Relaxed crystal structures

Li4SiO4 (C2), relaxed in r2SCAN:
{"group": "C2", "cell": {"a": 8.665, "b": 4.577, "c": 4.661, "beta": 117.78}, "sites": [["Li", "4c", 0.1242, 0, 0.7428], ["Li", "4c", 0.2418, 0.5528, 0.6994], ["Si", "2a", 0, 0.569, 0], ["O", "4c", 0.0972, 0.7823, 0.3206], ["O", "4c", 0.1439, 0.3634, 0.9612]]}

Li4SiO4 (Cm), relaxed in r2SCAN:
{"group": "Cm", "cell": {"a": 6.475, "b": 6.563, "c": 4.924, "beta": 128.27}, "sites": [["Li", "2a", 0, 0, 0], ["Li", "2a", 0.3903, 0, 0.5956], ["Li", "4b", 0.1899, 0.2327, 0.7352], ["Si", "2a", 0.7032, 0, 0.2455], ["O", "2a", 0.0214, 0, 0.4388], ["O", "2a", 0.6528, 0, 0.532], ["O", "4b", 0.0644, 0.3011, 0.9869]]}
